Relaxed structures: Fm-3m ErAs(100) on I4/mcm Ba3TiS5(001)

4 cells of ErAs(100) on 1 of Ba3TiS5(001), with [01-1] along [100]; the film is strained by +3.8% and +3.8% in the plane and −1.0% along its normal. The learned potential PET-MAD placed the film on the substrate, for up to three pairs of terminations. DFT then relaxed up to 6 Å on each side of the interface, with the rest of the substrate held and the rest of the film rigid, and the same atoms of each slab alone.

The interface (20 As, 18 Ba, 20 Er, 30 S and 6 Ti atoms), relaxed in r2SCAN+rVV10:
94
Lattice="8.4275 0 0 0 8.4275 0 0 0 50.4" pbc="T T F"
S 3.976 4.101 7.321
Ba 3.47 6.873 7.597
Ba 1.348 3.05 7.709
S 2.66 0.915 9.461
S 1.265 5.568 9.502
S 7.304 2.8 9.648
S 5.559 7.115 9.712
Ti 0.041 4.239 10.888
Ba 4.325 4.189 10.912
Ti 4.16 8.4 10.895
Ba 8.389 0.002 11.201
S 5.363 1.309 12.253
S 1.359 3.022 12.255
S 7.19 5.414 12.324
S 2.994 7.146 12.335
S 0 0 14.389
Ba 2.854 1.36 14.389
Ba 7.067 2.854 14.389
S 4.214 4.214 14.389
Ba 1.36 5.574 14.389
Ba 5.574 7.067 14.389
S 5.47 1.257 16.497
S 1.257 2.957 16.497
S 7.171 5.47 16.497
S 2.957 7.171 16.497
Ba 0 0 17.856
Ti 4.214 0 17.856
Ti 0 4.214 17.856
Ba 4.214 4.214 17.856
S 2.957 1.257 19.215
S 7.171 2.957 19.215
S 1.257 5.47 19.215
S 5.47 7.171 19.215
S 0 0 21.323
Ba 5.574 1.36 21.323
Ba 1.36 2.854 21.323
S 4.214 4.214 21.323
Ba 7.067 5.574 21.323
Ba 2.854 7.067 21.323
S 2.984 1.249 23.386
S 7.21 2.999 23.412
S 1.317 5.423 23.434
S 5.39 7.132 23.453
Ba 8.389 8.414 24.533
Ba 4.295 4.169 24.632
Ti 4.175 0.009 24.838
Ti 0.051 4.205 24.85
S 5.508 1.341 26.019
S 7.303 5.617 26.098
S 1.38 2.931 26.195
S 2.698 7.412 26.248
Ba 1.304 5.427 28.111
Ba 3.313 1.438 28.18
S 3.933 4.223 28.781
Er 3.848 3.917 31.309
As 1.687 1.679 31.365
As 5.894 1.669 31.415
As 1.627 5.973 31.437
As 5.981 5.979 31.481
Er 7.961 3.796 31.632
Er 7.988 8.05 31.647
Er 3.842 8.002 31.678
Er 1.714 1.734 34.297
Er 5.878 1.733 34.314
As 3.793 3.829 34.314
As 8.015 3.804 34.346
Er 1.702 5.904 34.319
Er 5.895 5.905 34.328
As 3.792 8.029 34.368
As 8.02 8.049 34.379
As 1.691 1.713 37.17
As 5.904 1.713 37.17
Er 3.798 3.82 37.17
Er 8.011 3.82 37.17
As 1.691 5.927 37.17
As 5.904 5.927 37.17
Er 3.798 8.034 37.17
Er 8.011 8.034 37.17
As 3.793 3.822 40.035
As 8.007 3.822 40.035
As 3.793 8.036 40.035
As 8.007 8.036 40.035
Er 1.69 1.716 40.071
Er 5.904 1.716 40.071
Er 1.69 5.93 40.071
Er 5.904 5.93 40.071
Er 3.793 3.825 42.837
Er 8.007 3.825 42.837
Er 3.793 8.039 42.837
Er 8.007 8.039 42.837
As 1.689 1.716 42.977
As 5.902 1.716 42.977
As 1.689 5.93 42.977
As 5.902 5.93 42.977

The slab of I4/mcm Ba3TiS5(001) alone (18 Ba, 30 S and 6 Ti atoms), relaxed in r2SCAN+rVV10:
54
Lattice="8.4275 0 0 0 8.4275 0 0 0 35.84" pbc="T T F"
S 3.976 4.101 7.005
Ba 3.47 6.873 7.282
Ba 1.348 3.05 7.393
S 2.66 0.915 9.145
S 1.265 5.568 9.187
S 7.304 2.8 9.332
S 5.559 7.115 9.396
Ti 0.041 4.239 10.573
Ba 4.325 4.189 10.596
Ti 4.16 8.4 10.579
Ba 8.389 0.002 10.885
S 5.363 1.309 11.938
S 1.359 3.022 11.939
S 7.19 5.414 12.009
S 2.994 7.146 12.019
S 0 0 14.073
Ba 2.854 1.36 14.073
Ba 7.067 2.854 14.073
S 4.214 4.214 14.073
Ba 1.36 5.574 14.073
Ba 5.574 7.067 14.073
S 5.47 1.257 16.181
S 1.257 2.957 16.181
S 7.171 5.47 16.181
S 2.957 7.171 16.181
Ba 0 0 17.54
Ti 4.214 0 17.54
Ti 0 4.214 17.54
Ba 4.214 4.214 17.54
S 2.957 1.257 18.9
S 7.171 2.957 18.9
S 1.257 5.47 18.9
S 5.47 7.171 18.9
S 0 0 21.008
Ba 5.574 1.36 21.008
Ba 1.36 2.854 21.008
S 4.214 4.214 21.008
Ba 7.067 5.574 21.008
Ba 2.854 7.067 21.008
S 2.974 1.25 23.065
S 7.228 2.992 23.073
S 1.315 5.44 23.113
S 5.367 7.139 23.144
Ba 8.398 8.417 24.21
Ba 4.292 4.188 24.27
Ti 4.154 0.022 24.537
Ti 0.055 4.205 24.523
S 5.523 1.371 25.679
S 7.269 5.597 25.75
S 1.409 2.962 25.869
S 2.679 7.47 25.968
Ba 1.265 5.395 27.807
Ba 3.449 1.586 27.888
S 3.632 4.235 28.814

The strained slab of Fm-3m ErAs(100) alone (20 As and 20 Er atoms), relaxed in r2SCAN+rVV10:
40
Lattice="8.4275 0 0 0 8.4275 0 0 0 25.6" pbc="T T F"
As 1.712 1.701 7.071
As 5.925 1.701 7.071
As 1.712 5.915 7.071
As 5.925 5.915 7.071
Er 3.818 3.808 7.232
Er 8.032 3.809 7.232
Er 3.819 8.022 7.232
Er 8.032 8.022 7.232
Er 1.712 1.701 9.945
Er 5.926 1.701 9.945
Er 1.712 5.915 9.945
Er 5.926 5.915 9.945
As 3.819 3.808 9.98
As 8.032 3.808 9.98
As 3.819 8.022 9.98
As 8.032 8.022 9.98
As 1.712 1.701 12.801
As 5.926 1.701 12.801
Er 3.819 3.808 12.801
Er 8.033 3.808 12.801
As 1.712 5.915 12.801
As 5.926 5.915 12.801
Er 3.819 8.022 12.801
Er 8.033 8.022 12.801
Er 1.712 1.704 15.701
Er 5.925 1.704 15.701
As 3.814 3.81 15.665
As 8.028 3.81 15.665
Er 1.712 5.918 15.701
Er 5.925 5.918 15.701
As 3.814 8.023 15.665
As 8.028 8.023 15.665
Er 3.815 3.812 18.467
Er 8.028 3.812 18.467
Er 3.815 8.026 18.467
Er 8.028 8.026 18.467
As 1.71 1.704 18.607
As 5.924 1.704 18.607
As 1.71 5.918 18.607
As 5.924 5.918 18.607
